Relaxed structures from a DFT study of 3-hexyne adsorbed on bare Ru(0001)

They can include metastable forms and reference structures, such as a clean host or a free molecule. Learned potentials proposed many of the starting structures, and made any amorphous part.

A slab (C6H10Ru64), relaxed in r2SCAN+rVV10 with the first 32 atoms held:
80
Lattice="10.788 0 0 -5.394 9.3427 0 0 0 30" pbc="T T F"
Ru 0 1.557 5
Ru 2.697 1.557 5
Ru 5.394 1.557 5
Ru 8.091 1.557 5
Ru -1.349 3.893 5
Ru 1.349 3.893 5
Ru 4.045 3.893 5
Ru 6.743 3.893 5
Ru -2.697 6.229 5
Ru 0 6.229 5
Ru 2.697 6.229 5
Ru 5.394 6.229 5
Ru -4.045 8.564 5
Ru -1.349 8.564 5
Ru 1.349 8.564 5
Ru 4.045 8.564 5
Ru 1.349 0.779 7.126
Ru 4.045 0.779 7.126
Ru 6.743 0.779 7.126
Ru 9.44 0.779 7.126
Ru 0 3.114 7.126
Ru 2.697 3.114 7.126
Ru 5.394 3.114 7.126
Ru 8.091 3.114 7.126
Ru -1.349 5.45 7.126
Ru 1.349 5.45 7.126
Ru 4.045 5.45 7.126
Ru 6.743 5.45 7.126
Ru -2.697 7.786 7.126
Ru 0 7.786 7.126
Ru 2.697 7.786 7.126
Ru 5.394 7.786 7.126
Ru 0.014 1.547 9.249
Ru 2.716 1.56 9.232
Ru 8.098 1.553 9.231
Ru 1.36 3.883 9.244
Ru 4.051 3.889 9.248
Ru 0.007 6.222 9.24
Ru 2.71 6.222 9.243
Ru 5.402 6.212 9.24
Ru -4.036 8.558 9.224
Ru 1.358 8.56 9.248
Ru 4.057 8.556 9.246
Ru 5.412 1.55 9.251
Ru -1.341 3.886 9.251
Ru 6.758 3.881 9.253
Ru -2.689 6.232 9.262
Ru -1.348 8.557 9.257
Ru 9.497 0.748 11.341
Ru 4.089 0.799 11.288
Ru 6.753 0.768 11.291
Ru 0.011 3.133 11.3
Ru 2.698 3.097 11.295
Ru 5.397 3.11 11.294
Ru 8.105 3.105 11.292
Ru 1.35 5.449 11.284
Ru 6.75 5.402 11.295
Ru -1.344 5.453 11.291
Ru 4.052 5.453 11.296
Ru -0.006 7.781 11.289
Ru 2.684 7.764 11.294
Ru 1.378 0.84 11.368
Ru 5.325 7.723 11.372
Ru -2.67 7.774 11.353
C -4.162 8.588 12.806
C 0.035 0.01 12.895
H -2.346 7.837 13.73
H 6.849 5.971 13.934
H -0.256 2.607 13.969
C -3.392 8.065 14.006
H 9.173 0.545 14.173
C 10.263 0.47 14.23
C 6.777 6.818 14.629
C 0.056 1.815 14.661
H 1.148 1.799 14.664
H -3.312 8.881 14.735
H 5.719 6.956 14.857
H 5.091 9.053 14.988
H -3.482 6.547 15.544
H -0.296 2.081 15.659

A slab (C6H10Ru64), relaxed in r2SCAN+rVV10 with the first 32 atoms held:
80
Lattice="10.788 0 0 -5.394 9.3427 0 0 0 30" pbc="T T F"
Ru 0 1.557 5
Ru 2.697 1.557 5
Ru 5.394 1.557 5
Ru 8.091 1.557 5
Ru -1.349 3.893 5
Ru 1.349 3.893 5
Ru 4.045 3.893 5
Ru 6.743 3.893 5
Ru -2.697 6.229 5
Ru 0 6.229 5
Ru 2.697 6.229 5
Ru 5.394 6.229 5
Ru -4.045 8.564 5
Ru -1.349 8.564 5
Ru 1.349 8.564 5
Ru 4.045 8.564 5
Ru 1.349 0.779 7.126
Ru 4.045 0.779 7.126
Ru 6.743 0.779 7.126
Ru 9.44 0.779 7.126
Ru 0 3.114 7.126
Ru 2.697 3.114 7.126
Ru 5.394 3.114 7.126
Ru 8.091 3.114 7.126
Ru -1.349 5.45 7.126
Ru 1.349 5.45 7.126
Ru 4.045 5.45 7.126
Ru 6.743 5.45 7.126
Ru -2.697 7.786 7.126
Ru 0 7.786 7.126
Ru 2.697 7.786 7.126
Ru 5.394 7.786 7.126
Ru 0.008 1.552 9.223
Ru 2.698 1.555 9.248
Ru -1.349 3.891 9.235
Ru 4.055 3.889 9.227
Ru 0.004 6.22 9.242
Ru 5.394 6.218 9.249
Ru -4.039 8.546 9.24
Ru -1.344 8.557 9.243
Ru 1.36 8.56 9.237
Ru 5.404 1.553 9.252
Ru 8.105 1.552 9.257
Ru 1.353 3.881 9.253
Ru 6.746 3.885 9.25
Ru -2.684 6.224 9.25
Ru 2.707 6.224 9.251
Ru 4.056 8.566 9.258
Ru 4.065 0.761 11.294
Ru 6.747 0.771 11.287
Ru 2.647 3.082 11.345
Ru 5.392 3.108 11.289
Ru 8.054 3.132 11.289
Ru -1.337 5.43 11.297
Ru 4.039 5.435 11.293
Ru 1.351 5.48 11.294
Ru 6.749 5.451 11.292
Ru 5.396 7.73 11.29
Ru -2.698 7.787 11.296
Ru 0.011 7.785 11.287
Ru 2.695 7.782 11.292
Ru 1.431 0.707 11.364
Ru 9.413 0.766 11.375
Ru -0.006 3.204 11.378
C 0.144 1.593 12.766
C 1.347 2.338 12.909
H 9.043 0.71 13.41
C 10.019 1.077 13.849
H 3.933 1.924 14.025
H 5.528 8.462 14.042
C 1.915 2.672 14.277
H 2.257 3.71 14.278
H -1.095 1.926 14.462
H 2.796 0.704 14.591
C 3.071 1.757 14.679
C 5.194 9.282 14.687
H 1.108 2.605 15.019
H 0.655 0.273 15.275
H 4.433 8.894 15.366
H 3.377 1.957 15.708

A slab (C6H10Ru64), relaxed in r2SCAN+rVV10 with the first 32 atoms held:
80
Lattice="10.788 0 0 -5.394 9.3427 0 0 0 30" pbc="T T F"
Ru 0 1.557 5
Ru 2.697 1.557 5
Ru 5.394 1.557 5
Ru 8.091 1.557 5
Ru -1.349 3.893 5
Ru 1.349 3.893 5
Ru 4.045 3.893 5
Ru 6.743 3.893 5
Ru -2.697 6.229 5
Ru 0 6.229 5
Ru 2.697 6.229 5
Ru 5.394 6.229 5
Ru -4.045 8.564 5
Ru -1.349 8.564 5
Ru 1.349 8.564 5
Ru 4.045 8.564 5
Ru 1.349 0.779 7.126
Ru 4.045 0.779 7.126
Ru 6.743 0.779 7.126
Ru 9.44 0.779 7.126
Ru 0 3.114 7.126
Ru 2.697 3.114 7.126
Ru 5.394 3.114 7.126
Ru 8.091 3.114 7.126
Ru -1.349 5.45 7.126
Ru 1.349 5.45 7.126
Ru 4.045 5.45 7.126
Ru 6.743 5.45 7.126
Ru -2.697 7.786 7.126
Ru 0 7.786 7.126
Ru 2.697 7.786 7.126
Ru 5.394 7.786 7.126
Ru 0.011 1.552 9.224
Ru 8.107 1.55 9.249
Ru -1.336 3.888 9.246
Ru 1.367 3.895 9.24
Ru 6.75 3.889 9.23
Ru -2.688 6.223 9.248
Ru 0.012 6.221 9.243
Ru 2.704 6.226 9.249
Ru 4.053 8.547 9.232
Ru -1.339 8.561 9.24
Ru 1.363 8.559 9.244
Ru 2.698 1.549 9.263
Ru 5.404 1.554 9.251
Ru 4.064 3.885 9.253
Ru 5.409 6.216 9.25
Ru -4.039 8.567 9.257
Ru 4.046 0.774 11.291
Ru 6.732 0.76 11.3
Ru 2.742 3.132 11.295
Ru 5.41 3.107 11.292
Ru 8.147 3.081 11.341
Ru 1.349 5.444 11.296
Ru 4.051 5.45 11.294
Ru 6.758 5.446 11.291
Ru -1.336 5.472 11.294
Ru 5.399 7.738 11.288
Ru -2.696 7.793 11.289
Ru 0.002 7.785 11.284
Ru 2.713 7.794 11.295
Ru 9.401 0.723 11.367
Ru 1.372 0.762 11.354
Ru 0.02 3.206 11.372
C -0.08 1.649 12.805
C 9.445 2.299 12.897
H 1.485 0.454 13.722
H 2.296 2.767 13.939
C 0.76 1.241 14.002
H 7.047 1.252 13.962
C 8.767 2.546 14.234
H 8.161 3.454 14.184
C 1.526 2.402 14.629
H 8.445 0.43 14.654
H 0.096 0.757 14.729
C 7.889 1.37 14.656
H 0.874 3.247 14.856
H -1.252 2.723 14.993
H 2.022 2.08 15.546
H 7.481 1.538 15.655

The free adsorbate (C6H10), relaxed in r2SCAN+rVV10:
16
C6H10
C 2.596 0.732 0.33
C 1.418 1.647 -0.019
C 0.166 0.922 -0.16
C -0.859 0.299 -0.275
C -2.082 -0.477 -0.398
C -1.921 -1.919 0.093
H 2.413 0.211 1.27
H 3.514 1.312 0.428
H 2.742 -0.018 -0.447
H 1.632 2.184 -0.948
H 1.307 2.413 0.755
H -2.882 0.015 0.164
H -2.405 -0.48 -1.445
H -1.149 -2.435 -0.476
H -2.858 -2.468 -0.016
H -1.632 -1.936 1.144

A slab (C6H10Ru64), relaxed in rev-vdW-DF2 with the first 32 atoms held:
80
Lattice="10.8452 0 0 -5.4226 9.3922 0 0 0 30.159" pbc="T T F"
Ru 0 1.565 5.027
Ru 2.711 1.565 5.027
Ru 5.423 1.565 5.027
Ru 8.134 1.565 5.027
Ru -1.356 3.914 5.027
Ru 1.356 3.914 5.027
Ru 4.066 3.914 5.027
Ru 6.779 3.914 5.027
Ru -2.711 6.262 5.027
Ru 0 6.262 5.027
Ru 2.711 6.262 5.027
Ru 5.423 6.262 5.027
Ru -4.066 8.609 5.027
Ru -1.356 8.609 5.027
Ru 1.356 8.609 5.027
Ru 4.066 8.609 5.027
Ru 1.356 0.783 7.164
Ru 4.066 0.783 7.164
Ru 6.779 0.783 7.164
Ru 9.49 0.783 7.164
Ru 0 3.131 7.164
Ru 2.711 3.131 7.164
Ru 5.423 3.131 7.164
Ru 8.134 3.131 7.164
Ru -1.356 5.479 7.164
Ru 1.356 5.479 7.164
Ru 4.066 5.479 7.164
Ru 6.779 5.479 7.164
Ru -2.711 7.827 7.164
Ru 0 7.827 7.164
Ru 2.711 7.827 7.164
Ru 5.423 7.827 7.164
Ru 0.007 1.561 9.273
Ru 2.712 1.563 9.295
Ru 5.431 1.562 9.299
Ru 8.146 1.561 9.305
Ru -1.358 3.913 9.282
Ru 1.359 3.904 9.299
Ru 4.075 3.911 9.277
Ru 6.781 3.906 9.298
Ru -2.7 6.258 9.298
Ru 0.003 6.253 9.29
Ru 2.719 6.257 9.298
Ru 5.422 6.253 9.297
Ru -4.062 8.594 9.29
Ru -1.353 8.603 9.291
Ru 1.366 8.606 9.286
Ru 4.076 8.612 9.307
Ru 6.782 0.775 11.349
Ru 0.009 7.827 11.348
Ru 1.433 0.715 11.426
Ru 4.087 0.765 11.355
Ru 9.464 0.772 11.431
Ru 2.662 3.1 11.404
Ru 5.418 3.125 11.35
Ru 8.098 3.15 11.35
Ru -0.008 3.215 11.434
Ru -1.346 5.462 11.358
Ru 1.357 5.511 11.355
Ru 4.059 5.464 11.353
Ru 6.784 5.48 11.352
Ru -2.712 7.828 11.357
Ru 2.708 7.824 11.353
Ru 5.424 7.774 11.352
C 0.144 1.603 12.837
C 1.346 2.361 12.975
H 9.09 0.731 13.488
C 10.075 1.096 13.929
H 3.93 1.952 14.126
H 5.554 8.519 14.131
C 1.905 2.724 14.344
H 2.252 3.769 14.325
H -1.093 1.956 14.543
H 2.776 0.753 14.741
C 3.057 1.816 14.785
C 5.213 9.346 14.776
H 1.084 2.679 15.084
H 0.645 0.287 15.379
H 4.438 8.957 15.452
H 3.363 2.056 15.815

A slab (C6H10Ru64), relaxed in vdW-DF2 with the first 32 atoms held:
80
Lattice="11.1785 0 0 -5.5893 9.6809 0 0 0 31.086" pbc="T T F"
Ru 0 1.613 5.181
Ru 2.795 1.613 5.181
Ru 5.589 1.613 5.181
Ru 8.384 1.613 5.181
Ru -1.398 4.034 5.181
Ru 1.398 4.034 5.181
Ru 4.191 4.034 5.181
Ru 6.987 4.034 5.181
Ru -2.795 6.455 5.181
Ru 0 6.455 5.181
Ru 2.795 6.455 5.181
Ru 5.589 6.455 5.181
Ru -4.191 8.874 5.181
Ru -1.398 8.874 5.181
Ru 1.398 8.874 5.181
Ru 4.191 8.874 5.181
Ru 1.398 0.807 7.384
Ru 4.191 0.807 7.384
Ru 6.987 0.807 7.384
Ru 9.782 0.807 7.384
Ru 0 3.227 7.384
Ru 2.795 3.227 7.384
Ru 5.589 3.227 7.384
Ru 8.384 3.227 7.384
Ru -1.398 5.647 7.384
Ru 1.398 5.647 7.384
Ru 4.191 5.647 7.384
Ru 6.987 5.647 7.384
Ru -2.795 8.068 7.384
Ru 0 8.068 7.384
Ru 2.795 8.068 7.384
Ru 5.589 8.068 7.384
Ru 4.21 4.04 9.549
Ru -4.188 8.855 9.549
Ru 0.017 1.605 9.582
Ru 2.8 1.611 9.572
Ru 5.593 1.616 9.578
Ru 8.39 1.615 9.584
Ru -1.395 4.033 9.578
Ru 1.413 4.023 9.582
Ru 6.997 4.025 9.585
Ru -2.782 6.449 9.585
Ru 0.002 6.449 9.584
Ru 2.804 6.448 9.582
Ru 5.593 6.452 9.577
Ru -1.397 8.87 9.578
Ru 1.399 8.873 9.573
Ru 4.202 8.869 9.582
Ru 4.204 0.8 11.699
Ru 6.977 0.807 11.703
Ru 9.733 0.783 11.699
Ru 5.581 3.227 11.698
Ru 8.373 3.227 11.704
Ru 6.988 5.646 11.7
Ru -1.403 5.657 11.704
Ru 1.394 5.701 11.699
Ru 4.206 5.665 11.696
Ru 5.581 8.047 11.696
Ru -2.798 8.075 11.699
Ru -0.005 8.076 11.703
Ru 2.788 8.072 11.698
Ru 1.397 0.819 11.781
Ru 0.022 3.214 11.787
Ru 2.785 3.221 11.78
C 0.882 1.92 13.527
C 1.569 3.122 13.525
H 10.422 0.777 14.362
H 1.708 5.118 14.352
C 0.137 1.309 14.71
C 1.718 4.079 14.704
H 3.9 4.019 14.869
H -4.269 9.158 14.892
H -0.216 2.11 15.372
H 0.856 3.97 15.373
C 1.014 0.319 15.517
C 3.026 3.845 15.501
H 1.917 0.808 15.889
H 3.081 2.821 15.876
H 3.074 4.528 16.352
H -5.134 9.613 16.371
